Relaxed structures from a DFT study of a regular C-C bond near the interface of SiO2 on the polar faces of 4H-SiC (model 4)

They can include metastable forms and reference structures, such as a clean host or a free molecule. Learned potentials proposed many of the starting structures, and made any amorphous part.

A reaction's end (C92ClH9O62Si118), relaxed in r2SCAN:
282
Lattice="11.0972 0 0 -0.4268 11.089 0 -0.2095 -0.4619 25.8273" pbc="T T T"
C 8.888 4.113 0.648
C 10.216 9.21 0.555
C 1.648 0.387 0.707
C 9.739 1.117 0.715
C 6.716 1.914 0.685
C 0.766 3.324 0.706
C 7.178 9.962 0.683
C 4.183 10.659 0.739
C 3.771 2.569 0.824
C 5.923 4.712 0.809
C 2.948 5.527 0.773
C -0.043 6.272 0.756
C 8.046 7.027 0.789
C 5.072 7.73 0.821
C 2.184 8.554 0.76
Si 6.317 0.148 1.254
Si 0.353 1.602 1.338
Si 8.452 2.365 1.296
Si 10.596 4.562 1.338
Si 1.68 6.781 1.298
Si 9.77 7.514 1.305
Si 0.806 9.741 1.307
Si 8.921 10.454 1.256
Si 3.351 0.836 1.371
Si 2.481 3.811 1.35
Si 7.629 5.299 1.37
Si 4.645 6.001 1.358
Si 6.771 8.234 1.377
Si 5.447 3.052 1.511
Si 3.843 8.965 1.51
C 6.347 0.123 3.193
C 0.362 1.592 3.228
C 8.469 2.343 3.209
C 2.489 3.806 3.25
C 10.602 4.551 3.232
C 1.66 6.783 3.214
C 9.763 7.518 3.213
C 0.794 9.719 3.21
C 8.91 10.455 3.179
C 3.353 0.84 3.261
C 5.475 3.054 3.345
C 7.623 5.288 3.259
C 4.654 6.012 3.26
C 6.774 8.251 3.261
C 3.808 8.98 3.343
Si 9.748 1.098 3.835
Si -0.055 6.285 3.841
Si 10.182 9.232 3.843
Si 7.199 9.98 3.841
Si 1.64 0.356 3.86
Si 6.777 1.827 3.88
Si 3.757 2.567 3.904
Si 0.781 3.318 3.863
Si 8.901 4.055 3.868
Si 5.922 4.792 3.905
Si 2.93 5.535 3.858
Si 8.059 7.019 3.867
Si 5.083 7.737 3.908
Si 2.074 8.491 3.876
Si 4.226 10.72 3.889
C 1.639 0.357 5.748
C 9.745 1.096 5.735
C 0.78 3.313 5.748
C 2.924 5.534 5.745
C -0.064 6.276 5.734
C 10.177 9.235 5.736
C 7.193 9.978 5.741
C 6.773 1.83 5.769
C 3.769 2.57 5.778
C 8.899 4.049 5.755
C 5.919 4.792 5.78
C 8.049 7.012 5.755
C 5.069 7.747 5.781
C 2.066 8.494 5.758
C 4.216 10.716 5.77
Si 8.047 0.602 6.395
Si 5.062 1.344 6.407
Si 2.059 2.087 6.388
Si 10.174 2.817 6.388
Si 7.198 3.556 6.403
Si 4.203 4.299 6.386
Si 1.213 5.04 6.368
Si 9.327 5.776 6.378
Si 6.341 6.515 6.402
Si 3.351 7.257 6.384
Si 0.356 8 6.377
Si 8.468 8.742 6.375
Si 5.492 9.48 6.399
Si 2.501 10.221 6.385
Si 10.599 10.959 6.374
C 11.025 -0.124 8.268
C 8.039 0.602 8.293
C 5.059 1.338 8.301
C 2.059 2.094 8.273
C 10.171 2.814 8.292
C 7.195 3.555 8.301
C 4.204 4.292 8.268
C 1.211 5.038 8.253
C 9.318 5.774 8.27
C 6.325 6.513 8.286
C 3.348 7.254 8.271
C 0.352 8 8.27
C 8.46 8.74 8.27
C 5.485 9.479 8.301
C 2.498 10.22 8.277
Si 1.642 0.372 8.884
Si 9.738 1.089 8.926
Si 6.764 1.833 8.933
Si 3.772 2.571 8.896
Si 0.779 3.327 8.906
Si 8.904 4.053 8.926
Si 5.903 4.784 8.907
Si 2.922 5.519 8.876
Si -0.069 6.262 8.879
Si 8.03 7.007 8.885
Si 5.048 7.752 8.913
Si 2.07 8.488 8.884
Si 10.165 9.243 8.883
Si 7.193 9.972 8.928
Si 4.2 10.703 8.934
C 2.922 5.503 10.744
C 1.642 0.382 10.754
C 9.724 1.086 10.831
C 6.758 1.835 10.829
C 3.771 2.562 10.771
C 0.773 3.333 10.801
C 8.904 4.059 10.83
C 5.893 4.777 10.791
C -0.066 6.26 10.754
C 8.021 7.005 10.755
C 5.042 7.753 10.808
C 2.067 8.48 10.759
C 10.166 9.246 10.758
C 7.19 9.974 10.832
C 4.194 10.697 10.847
Si 9.745 7.503 11.322
Si 0.792 9.738 11.338
Si 3.34 0.867 11.44
Si 0.343 1.6 11.393
Si 5.451 3.051 11.441
Si 2.502 3.778 11.411
Si 7.595 5.28 11.413
Si 4.607 6.015 11.395
Si 1.652 6.735 11.354
Si 6.76 8.245 11.423
Si 6.336 0.114 11.477
Si 8.459 2.342 11.477
Si 10.609 4.574 11.487
Si 3.743 8.962 11.469
Si 8.898 10.438 11.501
C 9.738 7.5 13.138
C 0.312 1.604 13.243
C 1.687 6.679 13.201
C 0.829 9.774 13.171
C 2.609 3.657 13.313
C 7.555 5.271 13.298
C 4.585 6.019 13.27
C 6.767 8.24 13.315
C 6.334 0.118 13.387
C 3.364 1.01 13.381
C 8.427 2.362 13.394
C 5.292 3.007 13.357
C 3.72 8.959 13.44
C 10.635 4.596 13.494
C 8.905 10.408 13.521
C 3.754 2.575 13.778
Si 8.089 7.01 13.817
Si 1.594 0.388 13.853
Si 5.802 4.769 13.898
Si 2.919 5.443 13.891
Si -0.013 6.468 13.934
Si 5.078 7.699 13.922
Si 1.884 8.413 13.92
Si 10.336 9.096 13.93
Si 4.177 10.728 13.944
Si 9.731 1.111 13.969
Si 6.707 1.868 14.019
Si 0.835 3.262 13.956
Si 8.851 4.109 14.022
Si 7.135 9.932 14.053
H 3.74 2.606 14.866
C 0.364 8.009 15.147
O 8.428 6.984 15.428
O 1.229 0.3 15.465
O 5.65 4.901 15.529
O 2.821 5.385 15.529
O 5.375 7.513 15.538
O 9.915 1.26 15.602
O 0.829 2.961 15.59
O 4.261 10.566 15.606
O 6.882 1.967 15.653
O 8.61 4.357 15.652
O 6.796 9.868 15.696
Si 0.338 1.499 16.158
H 0.362 8.075 16.228
H 3.728 0.459 16.392
Si 8.46 5.756 16.493
Si 5.613 6.216 16.502
Si 5.496 10.194 16.632
Cl 3.217 1.516 16.986
Si 2.911 5.506 17.141
Si 6.759 1.884 17.268
O 7.045 6.035 17.294
O 9.787 5.773 17.407
O 6.21 0.397 17.547
O 1.45 6.11 17.531
O 4.307 6.31 17.46
O 0.348 1.444 17.744
O 5.689 2.991 17.733
O 4.894 9.201 17.78
O 3.244 4.173 18.003
O 8.083 1.958 18.225
Si -0.014 6.233 18.241
O -0.322 7.793 18.583
Si 4.54 3.513 18.747
Si 0.224 0.901 19.248
O 10.503 10.402 19.211
Si 4.613 9.638 19.337
O 4 -0.223 19.499
O 0.06 5.266 19.558
Si 0.005 8.97 19.647
O 3.873 2.382 19.652
Si 8.517 1.974 19.807
O 5.41 4.436 19.777
O 1.608 9.049 19.781
O 10.136 1.799 19.912
O 1.638 1.016 20.031
O 6.022 9.978 19.986
Si 3.25 1.021 20.202
O 2.261 6.502 20.233
O 4.049 8.393 20.215
O 7.916 3.386 20.38
Si 2.546 8.049 20.643
O 7.954 0.775 20.76
Si 1.106 5.475 20.76
Si 6.458 3.908 20.907
O 8.301 9.297 20.957
O -0.488 8.472 21.11
Si 7.095 10.348 21.096
O 1.841 4.175 21.396
O 5.823 2.604 21.62
O 8.589 6.756 21.737
O 3.635 1.077 21.793
Si 9.18 8.261 21.812
O 6.582 5.122 21.96
O 0.417 6.18 22.046
O 2.162 8.224 22.223
Si 4.577 2.162 22.529
O 6.555 10.063 22.6
Si 7.527 6.115 22.789
Si 2.459 4.38 22.902
O 3.796 3.513 22.97
Si 1.408 7.03 23.044
O 2.634 5.959 23.313
O 6.66 7.38 23.407
O 9.196 8.561 23.419
Si 6.258 8.947 23.741
O 5.21 1.536 23.895
O 8.293 5.195 23.926
O 7.658 2.562 24.046
O 4.65 9.025 23.953
O 2.978 -0.351 24.143
O 1.018 1.435 24.105
O 10.126 3.233 24.094
O 1.467 3.938 24.074
O -0.013 10.062 24.075
O 0.341 7.469 24.183
Si 10.385 8.681 24.522
Si 8.668 3.729 24.587
Si 1.483 0.004 24.678
Si 0.484 2.845 24.686
Si 6.278 2.279 24.86
Si 3.474 9.621 24.875
O 7.045 9.486 25.055
O 5.746 3.838 25.217
O 2.461 8.323 25.199
H 9.533 0.665 25.442
H 2.775 5.075 25.51
H -0.259 5.793 25.489
H 7.798 6.565 25.527
H 3.627 2.118 25.558
H 4.803 7.273 25.556

A reaction's end (C92ClH9O62Si118), relaxed in r2SCAN:
282
Lattice="11.0972 0 0 -0.4268 11.089 0 -0.2095 -0.4619 25.8273" pbc="T T T"
C 8.882 4.106 0.642
C 10.214 9.204 0.554
C 1.643 0.382 0.704
C 9.735 1.112 0.71
C 6.709 1.907 0.683
C 0.76 3.318 0.701
C 7.173 9.958 0.681
C 4.177 10.655 0.738
C 3.766 2.564 0.821
C 5.918 4.705 0.802
C 2.944 5.523 0.768
C -0.047 6.267 0.753
C 8.044 7.022 0.784
C 5.068 7.726 0.818
C 2.179 8.549 0.762
Si 8.918 10.448 1.249
Si 6.312 0.143 1.251
Si 0.349 1.598 1.332
Si 8.447 2.36 1.289
Si 2.476 3.806 1.343
Si 10.591 4.556 1.33
Si 1.677 6.776 1.294
Si 9.768 7.509 1.3
Si 0.803 9.737 1.305
Si 3.347 0.832 1.366
Si 7.625 5.293 1.361
Si 4.642 5.996 1.351
Si 6.768 8.229 1.37
Si 5.443 3.047 1.507
Si 3.839 8.961 1.507
C 6.346 0.121 3.191
C 0.362 1.589 3.224
C 8.468 2.34 3.204
C 2.489 3.804 3.245
C 10.602 4.548 3.226
C 1.661 6.78 3.212
C 9.764 7.514 3.209
C 0.795 9.717 3.21
C 8.91 10.452 3.174
C 3.354 0.838 3.258
C 5.475 3.052 3.341
C 7.622 5.285 3.253
C 4.654 6.009 3.256
C 6.774 8.248 3.256
C 3.809 8.978 3.342
Si 9.748 1.095 3.826
Si -0.054 6.281 3.835
Si 10.182 9.229 3.836
Si 7.199 9.977 3.835
Si 1.641 0.354 3.855
Si 6.777 1.825 3.874
Si 3.758 2.565 3.899
Si 0.782 3.315 3.856
Si 8.902 4.053 3.859
Si 5.923 4.79 3.899
Si 2.931 5.532 3.853
Si 8.06 7.016 3.86
Si 5.084 7.735 3.904
Si 2.075 8.489 3.872
Si 4.228 10.719 3.885
C 1.645 0.358 5.746
C 9.748 1.095 5.726
C 0.786 3.312 5.745
C 8.903 4.049 5.749
C 2.93 5.532 5.743
C -0.059 6.275 5.73
C 8.054 7.012 5.75
C 10.18 9.234 5.73
C 7.195 9.977 5.736
C 6.777 1.831 5.765
C 3.775 2.57 5.776
C 5.924 4.793 5.776
C 5.073 7.747 5.779
C 2.071 8.492 5.756
C 4.221 10.717 5.769
Si 8.052 0.601 6.386
Si 5.069 1.344 6.404
Si 2.068 2.087 6.383
Si 10.178 2.816 6.377
Si 7.204 3.557 6.396
Si 4.21 4.299 6.383
Si 1.219 5.04 6.362
Si 9.333 5.776 6.371
Si 6.347 6.517 6.396
Si 3.357 7.254 6.381
Si 0.361 8 6.37
Si 8.472 8.744 6.366
Si 5.496 9.48 6.397
Si 2.507 10.219 6.38
Si 10.603 10.959 6.362
C 1.221 5.038 8.25
C -0.066 -0.122 8.254
C 8.048 0.602 8.283
C 5.072 1.34 8.304
C 2.076 2.097 8.275
C 10.178 2.814 8.28
C 7.205 3.559 8.295
C 4.217 4.294 8.269
C 9.328 5.777 8.266
C 6.335 6.52 8.281
C 3.357 7.249 8.271
C 0.36 8.002 8.265
C 8.465 8.746 8.26
C 5.49 9.482 8.304
C 2.508 10.219 8.273
Si 1.647 0.371 8.866
Si 9.745 1.088 8.913
Si 6.782 1.835 8.928
Si 3.793 2.576 8.9
Si 0.784 3.325 8.89
Si 8.914 4.055 8.917
Si 5.92 4.792 8.9
Si 2.931 5.515 8.877
Si -0.057 6.265 8.873
Si 8.041 7.016 8.876
Si 5.056 7.754 8.914
Si 2.08 8.484 8.877
Si 10.17 9.247 8.869
Si 7.2 9.977 8.927
Si 4.206 10.707 8.936
C 1.643 0.378 10.731
C -0.049 6.265 10.75
C 8.037 7.023 10.743
C 10.17 9.252 10.742
C 9.734 1.083 10.814
C 6.79 1.84 10.822
C 3.808 2.572 10.797
C 0.776 3.327 10.781
C 8.92 4.063 10.823
C 5.92 4.794 10.782
C 2.934 5.491 10.757
C 5.049 7.756 10.813
C 2.082 8.474 10.752
C 7.195 9.985 10.833
C 4.197 10.709 10.862
Si 9.762 7.514 11.311
Si 0.798 9.728 11.306
Si 3.324 0.874 11.41
Si 0.344 1.593 11.373
Si 5.523 3.074 11.44
Si 2.495 3.758 11.386
Si 7.627 5.304 11.4
Si 4.624 6.014 11.399
Si 1.668 6.732 11.36
Si 6.771 8.256 11.423
Si 6.346 0.132 11.488
Si 8.495 2.341 11.482
Si 10.621 4.58 11.471
Si 3.751 8.97 11.476
Si 8.905 10.445 11.506
C 9.772 7.518 13.125
C 0.828 9.731 13.128
C 0.323 1.588 13.213
C 1.719 6.66 13.212
C 5.691 3.129 13.334
C 2.535 3.599 13.3
C 7.64 5.34 13.279
C 4.605 6.004 13.277
C 6.777 8.256 13.313
C 6.333 0.161 13.396
C 3.271 1.014 13.356
C 8.537 2.363 13.403
C 3.726 8.984 13.444
C 10.642 4.619 13.474
C 8.913 10.415 13.536
Si 1.502 0.309 13.836
H 4.739 2.868 13.82
Si 8.131 7.056 13.813
C 3.18 2.395 13.877
Si 5.941 4.865 13.9
Si 2.939 5.417 13.926
Si 0.008 6.481 13.934
Si 5.084 7.716 13.926
Si 1.902 8.409 13.921
Si 10.342 9.099 13.935
Si 9.796 1.106 14.029
Si 6.869 1.874 14.047
Si 0.728 3.246 13.97
Si 8.882 4.133 14.022
Si 4.173 10.756 14.006
Si 7.129 9.949 14.075
H 3.378 2.461 14.958
C 0.379 8.019 15.142
O 1.165 0.161 15.411
O 8.453 7.027 15.425
O 5.728 4.951 15.521
O 5.382 7.536 15.534
O 10.065 1.283 15.616
O 0.819 2.988 15.574
O 8.627 4.401 15.639
O 2.853 5.331 15.55
O 4.257 10.612 15.618
O 6.977 1.961 15.678
O 6.777 9.885 15.703
H 0.386 8.088 16.222
Si 0.555 1.48 16.256
Si 8.485 5.796 16.491
Si 5.643 6.252 16.512
Si 5.459 10.23 16.639
Cl 2.834 1.53 16.98
Si 2.923 5.526 17.168
Si 6.745 1.893 17.287
O 7.077 6.085 17.301
O 9.817 5.801 17.387
O 4.327 6.326 17.448
O 1.466 6.168 17.509
O 6.236 0.399 17.574
O 5.575 2.952 17.627
O 0.142 1.416 17.799
O 4.884 9.205 17.773
O 3.215 4.242 18.09
Si 0.007 6.258 18.239
O 8.02 2.038 18.297
O -0.324 7.805 18.602
Si 4.505 3.481 18.722
Si 0.171 0.899 19.303
Si 4.598 9.635 19.328
O 10.462 10.395 19.293
O 3.98 -0.236 19.496
O 0.083 5.264 19.535
O 3.874 2.359 19.652
O 5.447 4.379 19.723
Si -0.011 8.97 19.686
O 1.591 9.055 19.815
Si 8.492 1.991 19.869
O 10.103 1.796 20.011
O 6.01 9.957 19.986
O 1.605 1.017 20.051
Si 3.22 1.008 20.183
O 2.262 6.504 20.234
O 4.04 8.387 20.209
O 7.926 3.401 20.478
Si 1.116 5.464 20.75
Si 2.542 8.05 20.651
O 7.903 0.775 20.783
Si 6.436 3.903 20.919
O 8.289 9.298 20.976
O -0.504 8.44 21.139
Si 7.071 10.34 21.099
O 1.852 4.166 21.388
O 5.792 2.608 21.637
O 8.554 6.748 21.742
O 3.611 1.06 21.782
Si 9.156 8.249 21.825
O 6.517 5.138 21.957
O 0.419 6.158 22.04
O 2.162 8.211 22.235
Si 4.547 2.138 22.529
O 6.53 10.051 22.604
Si 7.489 6.104 22.787
Si 2.446 4.368 22.902
O 3.764 3.479 23.002
Si 1.402 7.013 23.04
O 2.63 5.945 23.318
O 6.641 7.37 23.426
O 9.177 8.543 23.434
Si 6.242 8.94 23.744
O 5.192 1.512 23.896
O 8.261 5.173 23.914
O 7.643 2.541 24.044
O 4.635 9.011 23.958
O 2.968 -0.357 24.141
O 1.012 1.43 24.104
O 10.107 3.212 24.091
O 1.432 3.946 24.066
O -0.024 10.054 24.073
O 0.335 7.457 24.179
Si 10.38 8.669 24.519
Si 8.649 3.714 24.576
Si 1.473 -0.003 24.672
Si 0.469 2.838 24.679
Si 6.261 2.262 24.851
Si 3.463 9.615 24.873
O 7.031 9.49 25.054
O 5.735 3.825 25.213
O 2.45 8.319 25.203
H 9.53 0.661 25.438
H 2.771 5.072 25.505
H -0.26 5.788 25.486
H 7.798 6.562 25.521
H 3.623 2.113 25.555
H 4.797 7.27 25.553

A reaction's end (C92ClH9O62Si118), relaxed in r2SCAN:
282
Lattice="11.0972 0 0 -0.4268 11.089 0 -0.2095 -0.4619 25.8273" pbc="T T T"
C 8.887 4.116 0.645
C 10.216 9.211 0.556
C 1.647 0.39 0.706
C 9.738 1.119 0.713
C 6.715 1.916 0.684
C 0.764 3.325 0.705
C 7.178 9.964 0.683
C 4.182 10.662 0.739
C 3.77 2.571 0.823
C 5.922 4.714 0.808
C 2.947 5.529 0.772
C -0.044 6.274 0.755
C 8.046 7.029 0.787
C 5.071 7.733 0.819
C 2.184 8.556 0.759
Si 6.316 0.15 1.254
Si 0.351 1.604 1.338
Si 8.452 2.368 1.295
Si 2.48 3.813 1.35
Si 10.595 4.564 1.337
Si 1.679 6.783 1.298
Si 9.769 7.516 1.305
Si 0.806 9.743 1.308
Si 8.921 10.456 1.256
Si 3.35 0.838 1.371
Si 7.628 5.301 1.369
Si 4.644 6.003 1.358
Si 6.77 8.236 1.376
Si 5.445 3.053 1.51
Si 3.842 8.967 1.509
C 6.346 0.125 3.192
C 0.361 1.593 3.227
C 8.468 2.344 3.207
C 2.488 3.808 3.249
C 10.6 4.552 3.23
C 1.659 6.785 3.213
C 9.762 7.519 3.212
C 0.793 9.72 3.21
C 8.909 10.457 3.178
C 3.352 0.841 3.26
C 5.474 3.055 3.344
C 7.622 5.289 3.258
C 4.653 6.013 3.259
C 6.773 8.252 3.26
C 3.807 8.981 3.342
Si 9.747 1.099 3.834
Si -0.056 6.286 3.84
Si 10.181 9.234 3.843
Si 7.198 9.981 3.841
Si 1.639 0.357 3.86
Si 6.776 1.828 3.88
Si 3.756 2.568 3.904
Si 0.78 3.319 3.862
Si 8.9 4.057 3.867
Si 5.921 4.794 3.905
Si 2.929 5.537 3.858
Si 8.058 7.02 3.866
Si 5.082 7.738 3.908
Si 2.073 8.493 3.876
Si 4.225 10.721 3.889
C 1.638 0.358 5.748
C 9.744 1.097 5.734
C 0.779 3.314 5.747
C 2.923 5.535 5.745
C -0.065 6.277 5.733
C 10.176 9.236 5.735
C 7.192 9.978 5.74
C 6.771 1.831 5.768
C 3.767 2.571 5.777
C 8.898 4.05 5.754
C 5.918 4.793 5.779
C 8.048 7.013 5.754
C 5.068 7.747 5.78
C 2.065 8.495 5.757
C 4.215 10.717 5.769
Si 8.046 0.603 6.395
Si 5.061 1.345 6.407
Si 2.058 2.087 6.388
Si 10.173 2.818 6.387
Si 7.197 3.557 6.402
Si 4.202 4.3 6.386
Si 1.212 5.041 6.367
Si 9.326 5.777 6.377
Si 6.34 6.516 6.402
Si 3.35 7.258 6.384
Si 0.355 8.001 6.376
Si 8.468 8.743 6.375
Si 5.491 9.481 6.399
Si 2.5 10.222 6.385
Si 10.598 10.96 6.374
C 11.024 -0.123 8.268
C 8.038 0.603 8.291
C 5.057 1.339 8.3
C 2.058 2.095 8.274
C 10.17 2.815 8.291
C 7.194 3.556 8.299
C 4.202 4.292 8.268
C 1.21 5.038 8.253
C 9.317 5.774 8.268
C 6.324 6.513 8.286
C 3.346 7.254 8.27
C 0.35 8 8.269
C 8.459 8.74 8.269
C 5.484 9.479 8.3
C 2.497 10.221 8.277
Si 1.641 0.372 8.886
Si 9.737 1.089 8.925
Si 6.762 1.834 8.932
Si 3.77 2.571 8.897
Si 0.778 3.327 8.906
Si 8.902 4.054 8.924
Si 5.902 4.783 8.907
Si 2.92 5.519 8.876
Si -0.07 6.263 8.878
Si 8.029 7.008 8.885
Si 5.047 7.752 8.913
Si 2.068 8.488 8.884
Si 10.165 9.243 8.882
Si 7.192 9.972 8.927
Si 4.198 10.704 8.936
C 2.921 5.502 10.744
C 1.641 0.382 10.756
C 9.723 1.086 10.829
C 6.755 1.835 10.827
C 3.769 2.561 10.773
C 0.772 3.333 10.801
C 8.902 4.06 10.828
C 5.891 4.775 10.791
C -0.068 6.261 10.752
C 8.02 7.005 10.754
C 5.04 7.752 10.807
C 2.064 8.48 10.758
C 10.166 9.246 10.758
C 7.191 9.973 10.829
C 4.193 10.696 10.847
Si 9.744 7.504 11.321
Si 0.792 9.74 11.341
Si 3.339 0.865 11.447
Si 0.341 1.6 11.394
Si 5.448 3.049 11.442
Si 2.501 3.777 11.412
Si 7.593 5.28 11.412
Si 4.607 6.015 11.395
Si 1.65 6.736 11.352
Si 6.759 8.245 11.422
Si 6.337 0.112 11.478
Si 8.456 2.343 11.471
Si 10.607 4.574 11.485
Si 3.741 8.961 11.469
Si 8.898 10.438 11.499
C 9.736 7.5 13.138
C 0.309 1.606 13.245
C 1.684 6.679 13.198
C 0.829 9.776 13.175
C 2.606 3.655 13.316
C 7.553 5.27 13.298
C 4.585 6.017 13.27
C 6.767 8.239 13.313
C 6.34 0.115 13.383
C 3.363 1.006 13.391
C 8.423 2.364 13.385
C 5.288 3.003 13.361
C 3.718 8.954 13.43
C 10.632 4.597 13.492
C 8.908 10.409 13.517
C 3.749 2.569 13.786
Si 8.087 7.01 13.816
Si 1.591 0.39 13.863
Si 5.799 4.766 13.898
Si 2.917 5.444 13.885
Si -0.014 6.468 13.933
Si 5.076 7.701 13.919
Si 1.888 8.414 13.918
Si 10.337 9.097 13.93
Si 9.722 1.114 13.96
Si 6.707 1.862 14.009
Si 0.83 3.264 13.955
Si 8.848 4.108 14.018
Si 4.184 10.719 13.963
Si 7.142 9.929 14.057
H 3.731 2.6 14.875
C 0.366 8.008 15.146
O 8.426 6.979 15.429
O 1.181 0.311 15.469
O 5.643 4.894 15.533
O 2.818 5.389 15.524
O 5.378 7.51 15.535
O 9.875 1.283 15.598
O 6.891 1.971 15.648
O 0.819 2.967 15.592
O 8.61 4.352 15.65
O 4.331 10.505 15.578
O 6.85 9.85 15.703
Si 0.294 1.516 16.151
H 0.366 8.075 16.227
Si 8.46 5.751 16.49
Si 5.611 6.215 16.5
Si 5.518 10.166 16.617
Cl 3.16 1.213 16.97
H 4.314 1.763 17.137
Si 2.909 5.505 17.133
Si 6.788 1.856 17.256
O 7.042 6.022 17.293
O 9.783 5.766 17.409
O 6.285 0.361 17.543
O 1.448 6.098 17.534
O 4.305 6.306 17.46
O 0.343 1.442 17.738
O 5.579 2.866 17.681
O 4.915 9.191 17.786
O 3.249 4.162 17.982
O 8.071 2.028 18.241
Si -0.016 6.225 18.241
O -0.319 7.786 18.582
Si 4.523 3.51 18.751
Si 0.225 0.89 19.241
O 10.502 10.393 19.2
Si 4.628 9.625 19.338
O 4.034 -0.223 19.539
O 3.85 2.381 19.645
O 0.056 5.26 19.562
Si 0.009 8.964 19.642
O 5.469 4.406 19.722
Si 8.524 1.985 19.822
O 1.612 9.05 19.775
O 10.139 1.788 19.91
O 1.637 0.995 20.029
O 6.041 9.945 19.992
Si 3.247 1.013 20.21
O 2.256 6.5 20.232
O 4.051 8.381 20.21
O 7.947 3.393 20.422
Si 2.547 8.048 20.638
O 7.938 0.78 20.747
Si 1.102 5.474 20.763
Si 6.475 3.908 20.908
O 8.326 9.322 20.969
O -0.48 8.465 21.107
Si 7.101 10.349 21.098
O 1.843 4.177 21.398
O 5.813 2.612 21.608
O 8.58 6.765 21.728
O 3.619 1.097 21.801
Si 9.188 8.264 21.813
O 6.568 5.137 21.944
O 0.416 6.179 22.05
O 2.161 8.225 22.218
Si 4.574 2.174 22.532
O 6.56 10.071 22.603
Si 7.52 6.123 22.781
Si 2.46 4.386 22.905
O 3.804 3.53 22.972
Si 1.408 7.034 23.044
O 2.634 5.964 23.315
O 6.655 7.386 23.402
O 9.199 8.553 23.421
Si 6.256 8.953 23.741
O 5.212 1.542 23.89
O 8.284 5.195 23.912
O 4.649 9.033 23.95
O 7.657 2.565 24.041
O 2.976 -0.347 24.142
O 1.012 1.436 24.104
O 10.126 3.241 24.09
O 1.47 3.937 24.075
O -0.015 10.063 24.074
O 0.344 7.472 24.185
Si 10.387 8.682 24.526
Si 8.666 3.734 24.582
Si 1.48 0.006 24.678
Si 0.482 2.847 24.686
Si 6.28 2.282 24.86
Si 3.473 9.625 24.874
O 7.046 9.486 25.055
O 5.748 3.841 25.216
O 2.462 8.326 25.198
H 9.533 0.666 25.441
H 2.775 5.077 25.509
H -0.26 5.795 25.488
H 7.797 6.567 25.525
H 3.626 2.12 25.557
H 4.801 7.275 25.554
